Relaxed surfaces of BaSiF6 (F-43m)

Miller indices refer to the conventional cell with roughly a = 8.0 Å. A slab's termination, or an adsorbate's site, needn't be the most stable one. Unless it was free, the lattice is the bulk crystal's, which may come from another functional.

A (110) slab (4 Ba, 24 F and 4 Si atoms), relaxed in r2SCAN:
32
Lattice="5.6313 0 0 0 7.9638 0 0 0 26.6421" pbc="T T F"
F 1.227 7.857 7.925
F 4.405 7.857 7.925
Si 0 0.015 9.041
F 0 1.672 9.082
F 0 6.247 9.171
Ba 2.816 6.143 9.29
F 1.191 0.016 10.309
F 4.44 0.016 10.309
F 1.623 4.025 10.726
F 4.008 4.025 10.726
Ba 0 1.979 11.849
F 2.816 2.295 11.882
Si 2.816 3.984 11.936
F 2.816 5.686 11.975
F 1.617 3.961 13.121
F 4.014 3.961 13.121
F 1.199 7.943 13.521
F 4.432 7.943 13.521
Si 0 0.002 14.707
F 0 1.704 14.667
Ba 2.816 5.961 14.793
F 0 6.277 14.761
F 1.192 0.043 15.916
F 4.439 0.043 15.916
F 1.625 3.998 16.333
F 4.007 3.998 16.333
Ba 0 2.161 17.352
F 2.816 2.266 17.471
Si 2.816 3.997 17.601
F 2.816 5.653 17.56
F 1.589 3.875 18.718
F 4.042 3.875 18.718

A (551) slab (10 Ba, 60 F and 10 Si atoms), relaxed in r2SCAN with the first 32 atoms held:
80
Lattice="5.6313 0 0 2.8156 20.1077 0 0 0 28.2081" pbc="T T F"
F 5.631 19.025 12.194
F 4.434 9.295 12.361
F 6.829 9.295 12.361
Si 5.631 17.348 12.431
F 1.618 5.293 12.502
F 4.013 5.293 12.502
Ba 2.816 15.377 12.71
F 5.631 15.671 12.668
F 5.631 11.139 13.309
F 1.198 1.409 13.476
F 4.434 1.409 13.476
Si 5.631 9.462 13.546
F 4.434 17.516 13.617
F 6.829 17.516 13.617
Ba 2.816 7.491 13.825
F 5.631 7.785 13.784
F 5.631 3.254 14.424
F 4.013 13.632 14.591
F 7.249 13.632 14.591
Si 5.631 1.577 14.662
F 4.434 9.63 14.732
F 6.829 9.63 14.732
Ba 5.631 19.713 14.94
F 2.816 20.008 14.899
F 2.816 15.476 15.54
F 1.618 5.746 15.706
F 4.013 5.746 15.706
F 1.198 1.745 15.847
F 4.434 1.745 15.847
Si 2.816 13.799 15.777
F 2.816 12.122 16.014
Ba 5.631 11.828 16.056
F 1.222 0.419 7.893
F 4.41 0.419 7.893
F 5.631 2.368 8.733
Si 5.631 0.737 8.98
F 4.039 12.77 9.115
F 7.223 12.77 9.115
F 2.816 19.15 9.395
Ba 5.631 19.105 9.456
F 1.596 5.122 10.131
F 4.035 5.122 10.131
F 2.816 14.662 10.073
F 1.191 0.943 10.226
F 4.44 0.943 10.226
Si 2.816 13.011 10.219
F 2.816 11.301 10.527
Ba 5.631 11.196 10.576
Si 2.816 5.239 11.248
F 2.816 6.924 11.248
Ba 5.631 3.286 11.292
F 4.434 17.179 11.252
F 6.828 17.179 11.252
F 2.816 3.526 11.43
F 4.008 13.147 11.472
F 7.255 13.147 11.472
F 2.816 7.56 16.706
F 4.44 18.032 16.83
F 6.823 18.032 16.83
Ba 5.631 3.974 16.873
Si 2.816 5.885 16.894
F 4.008 13.977 16.973
F 7.255 13.977 16.973
F 2.816 4.196 17.103
F 5.631 19.841 17.824
F 4.441 10.1 17.94
F 6.821 10.1 17.94
F 1.619 6.01 18.096
F 4.012 6.01 18.096
Ba 2.816 16.348 18.061
Si 5.631 18.206 18.077
F 5.631 16.468 18.191
F 5.631 11.912 18.93
Ba 2.816 8.479 19.19
Si 5.631 10.287 19.185
F 4.406 18.231 19.209
F 6.857 18.231 19.209
F 5.631 8.537 19.306
F 4.408 10.303 20.32
F 6.855 10.303 20.32

A (331) slab (6 Ba, 36 F and 6 Si atoms), relaxed in r2SCAN with the first 21 atoms held:
48
Lattice="5.6313 0 0 2.8156 12.2731 0 0 0 27.2665" pbc="T T F"
Ba 5.631 2.584 11.349
F 4.434 8.769 11.554
F 6.829 8.769 11.554
F 1.618 4.796 12.058
F 4.013 4.796 12.058
F 5.631 10.692 12.331
Si 5.631 9.043 12.72
F 5.631 7.395 13.108
Ba 2.816 7.105 13.176
F 1.198 1.017 13.381
F 4.434 1.017 13.381
F 4.434 9.318 13.885
F 6.829 9.318 13.885
F 5.631 2.94 14.158
Si 5.631 1.292 14.547
F 2.816 11.917 14.935
Ba 5.631 11.627 15.004
F 1.618 5.539 15.208
F 4.013 5.539 15.208
F 1.198 1.567 15.712
F 4.434 1.567 15.712
F 4.036 11.896 8.027
F 7.227 11.896 8.027
F 5.631 1.572 8.856
Si 2.816 12.222 9.116
F 2.816 10.525 9.537
Ba 5.631 10.478 9.543
F 1.593 4.217 9.769
F 4.038 4.217 9.769
F 1.192 0.155 10.36
F 4.439 0.155 10.36
F 2.816 6.204 10.594
Si 2.816 4.536 10.823
F 2.816 2.874 11.339
F 2.816 7.439 16.043
Si 2.816 5.788 16.375
Ba 5.631 3.908 16.518
F 2.816 4.125 16.744
F 4.441 10.156 17.09
F 6.822 10.156 17.09
F 1.619 6.022 17.565
F 4.013 6.022 17.565
F 5.631 12.027 17.972
Si 5.631 10.421 18.319
Ba 2.816 8.602 18.407
F 5.631 8.68 18.547
F 4.407 10.503 19.453
F 6.856 10.503 19.453

A (210) slab (6 Ba, 36 F and 6 Si atoms), relaxed in r2SCAN with the first 19 atoms held:
48
Lattice="7.9638 0 0 -3.9819 8.9039 0 0 0 26.9761" pbc="T T F"
F 0 4.319 11.462
F 3.982 1.515 11.953
Ba 1.991 6.233 12.086
F 0 2.047 12.219
F 0 8.146 12.71
Si 0 3.562 12.976
F 1.694 3.562 12.976
F 6.27 3.562 12.976
F 3.982 7.881 13.242
F 0 5.076 13.734
Ba 1.991 0.89 13.867
F 3.982 5.608 14
F 0 2.804 14.491
F -2.288 7.123 14.757
F 2.288 7.123 14.757
Si 3.982 7.123 14.757
F 3.982 2.538 15.023
F 3.982 8.638 15.515
Ba -1.991 4.452 15.648
F 4.054 6.352 8.006
F 4.09 3.942 8.586
Ba -2.652 8.532 8.912
F -0.323 1.36 8.998
F 2.317 5.419 9.418
Si 3.977 5.394 9.396
F -2.291 5.464 9.498
F 3.822 0.79 9.681
Ba 5.962 2.731 10.29
F 3.937 6.895 10.333
F -0.126 7.428 10.432
F 3.96 4.575 10.903
F 5.625 0 11.1
Si 3.944 0.005 11.193
F 2.221 0.05 11.307
F 4.006 0.274 15.758
F 3.977 6.385 16.283
F 2.276 1.746 16.487
F 5.686 1.812 16.514
Si 3.931 1.829 16.574
F 0.136 6.018 17.192
F 3.996 3.334 17.254
Ba 1.942 8.169 17.293
F 4.037 1 18.02
F -1.203 4.411 18.133
Si -0.08 5.487 18.765
F 1.111 6.625 19.181
F 0.783 4.311 19.377
F -1.179 6.252 19.611
